Relaxed structures from a DFT study of a free-standing (-111) film of 5 cation layers cut from monoclinic (P21/c) Hf0.5Zr0.5O2; Hf and Zr in alternate planes, with 4 × (O replaced by NH) on each face per 44 Å² cell

They can include metastable forms, forms that only their symmetry keeps from distorting, and reference structures, such as a clean host or a free molecule. Many lattices were held, and may come from another functional. Learned potentials proposed many of the starting structures, and made any amorphous part.

A film (8 H, 10 Hf, 8 N, 32 O and 10 Zr atoms), relaxed in r2SCAN+rVV10:
68
Lattice="6.7262 0 0 3.2387 6.5365 0 0 0 31" pbc="T T F"
H 8.172 5.109 7.02
H 8.361 3.481 7.116
H 5.753 3.508 7.155
H 0.241 0.261 7.255
N 8.49 4.354 7.618
N 5.602 3.589 8.16
N 0.283 0.171 8.275
O 3.387 2.389 8.743
Zr 3.637 4.512 8.829
O 7.28 6.494 8.983
Hf 5.377 1.583 9.085
Zr 2.132 0.923 9.421
Hf 7.067 4.502 9.477
O 7.307 2.358 9.811
O 5.159 5.363 10.052
O 2.318 4.626 10.325
O 5.132 1.884 11.004
N 2.347 1.149 11.436
O 6.893 4.296 11.62
Zr 7.136 2.066 11.972
O 0.152 0.013 12.112
Hf 5.365 5.692 12.25
O 4.054 4.079 12.444
Zr 8.844 5.001 12.421
Hf 3.826 2.064 12.669
O 7.336 6.408 13.013
O 1.876 3.007 13.228
O 5.793 2.187 13.536
O 5.139 6.017 14.244
O 9.097 5.258 14.629
O 3.613 1.851 14.808
Zr 7.097 6.177 15.155
O 6.921 4.139 15.301
Hf 2.127 3.254 15.402
Zr 5.609 2.575 15.542
O 7.555 1.679 15.649
Hf 3.866 6.197 15.839
O 4.093 3.996 16.148
O 5.378 0.576 16.365
O 5.785 6.322 16.711
O 1.933 3.569 17.418
O 5.845 2.846 17.773
O 3.616 5.958 17.985
Zr 3.879 3.756 18.274
O 3.693 1.738 18.508
Hf 5.607 0.823 18.565
Zr 2.353 0.188 18.768
O 7.548 5.778 18.766
Hf 7.347 3.758 18.981
O 0.803 1.593 19.299
O 5.38 4.649 19.522
O 2.575 3.989 19.916
O 5.434 1.004 20.63
N 2.53 0.391 20.912
O 7.121 3.508 21.096
Zr 0.676 1.275 21.507
Hf 5.607 4.937 21.611
Zr 2.348 4.222 21.889
O 4.344 3.339 21.967
Hf 4.038 1.255 22.099
O 3.726 5.793 22.171
N 7.346 5.609 22.774
N 2.138 2.263 22.855
N 5.879 1.439 23.352
H 1.843 2.303 23.83
H 5.969 2.321 23.849
H 7.477 5.569 23.787
H 6.184 0.702 23.98

A film (8 H, 10 Hf, 8 N, 32 O and 10 Zr atoms), relaxed in r2SCAN+rVV10:
68
Lattice="6.7262 0 0 3.2387 6.5365 0 0 0 31" pbc="T T F"
H 8.202 5.116 7.015
H 8.422 3.499 7.137
H 0.187 0.25 7.201
H 5.876 3.514 7.151
N 8.513 4.378 7.638
N 5.626 3.548 8.138
N 0.325 0.243 8.215
O 4.05 0.002 8.863
O 3.41 2.445 8.934
Zr 3.692 4.557 8.871
Hf 5.383 1.604 9.094
Zr 2.119 0.885 9.356
Hf 7.054 4.541 9.468
O 7.316 2.336 9.884
N 5.194 5.436 10.056
O 9.013 4.735 10.348
O 5.124 1.839 11.054
O 2.361 1.182 11.469
O 6.901 4.26 11.678
Zr 7.107 2.076 11.998
O 0.194 0.039 12.165
Hf 5.373 5.651 12.206
Zr 8.847 5.014 12.41
O 4.062 4.084 12.469
Hf 3.85 2.075 12.697
O 7.328 6.43 12.986
O 1.9 2.987 13.218
O 5.776 2.225 13.552
O 5.151 6.023 14.247
O 9.09 5.26 14.631
O 3.619 1.854 14.822
Zr 7.088 6.175 15.149
O 6.922 4.137 15.31
Hf 2.124 3.26 15.406
O 7.554 1.681 15.645
Zr 5.606 2.577 15.572
Hf 3.873 6.198 15.83
O 4.09 3.999 16.155
O 5.379 0.576 16.37
O 5.789 6.322 16.715
O 1.932 3.565 17.424
O 5.844 2.847 17.78
O 3.619 5.958 17.988
Zr 3.875 3.759 18.283
O 3.694 1.739 18.513
Hf 5.608 0.818 18.567
Zr 2.352 0.188 18.771
O 7.548 5.777 18.772
Hf 7.346 3.758 18.988
O 0.802 1.593 19.303
O 5.38 4.648 19.528
O 2.573 3.991 19.922
O 5.434 1 20.634
N 2.529 0.391 20.916
O 7.121 3.507 21.102
Zr 0.675 1.274 21.511
Hf 5.605 4.937 21.616
Zr 2.347 4.222 21.897
O 4.343 3.338 21.968
Hf 4.038 1.255 22.102
O 3.725 5.792 22.178
N 7.345 5.608 22.779
N 2.138 2.263 22.861
N 5.877 1.439 23.357
H 1.841 2.299 23.835
H 7.474 5.571 23.793
H 5.968 2.321 23.852
H 6.183 0.702 23.985

A film (8 H, 10 Hf, 8 N, 32 O and 10 Zr atoms), relaxed in r2SCAN+rVV10:
68
Lattice="6.7262 0 0 3.2387 6.5365 0 0 0 30.9" pbc="T T F"
H 8.166 5.119 6.99
H 5.748 3.513 7.126
H 8.355 3.492 7.084
H 0.233 0.275 7.226
N 8.485 4.364 7.587
N 5.596 3.598 8.131
N 0.276 0.181 8.246
O 3.381 2.4 8.718
Zr 3.632 4.523 8.798
O 7.273 6.504 8.953
Hf 5.371 1.591 9.059
Zr 2.125 0.934 9.393
Hf 7.061 4.512 9.446
O 7.301 2.367 9.785
O 5.152 5.373 10.021
O 2.311 4.64 10.292
O 5.127 1.887 10.98
N 2.341 1.156 11.408
O 6.887 4.303 11.589
Zr 7.13 2.073 11.948
O 0.147 0.021 12.094
Hf 5.36 5.699 12.219
O 4.048 4.085 12.404
Zr 8.84 5.003 12.386
Hf 3.819 2.074 12.645
O 7.335 6.415 12.981
O 1.87 3.016 13.2
O 5.786 2.203 13.513
O 5.142 6.013 14.213
O 9.092 5.262 14.597
O 3.606 1.854 14.78
Zr 7.103 6.181 15.111
O 6.922 4.147 15.289
Hf 2.123 3.256 15.392
Zr 5.607 2.583 15.521
O 7.551 1.679 15.618
Hf 3.852 6.197 15.798
O 4.099 4.002 16.111
O 5.371 0.584 16.331
O 5.785 6.335 16.673
O 1.945 3.554 17.401
O 5.847 2.851 17.78
O 3.61 5.957 17.922
Zr 3.875 3.757 18.252
Hf 5.61 0.826 18.535
O 3.69 1.726 18.454
Zr 2.362 0.177 18.673
O 7.555 5.783 18.758
Hf 7.352 3.759 19.013
O 0.83 1.54 19.271
O 5.361 4.72 19.495
O 2.63 3.971 19.895
O 5.38 1.107 20.58
O 2.588 0.425 20.856
N 7.132 3.52 21.104
Zr 7.373 1.36 21.457
Hf 5.626 4.891 21.583
Zr 2.295 4.238 21.864
O 3.694 5.853 21.971
Hf 4.07 1.302 22.105
O 4.357 3.395 22.095
N 2.163 2.195 22.807
N 7.306 5.714 22.767
N 5.896 1.46 23.316
H 1.954 2.262 23.803
H 6.022 2.334 23.818
H 7.415 5.625 23.779
H 6.215 0.702 23.91
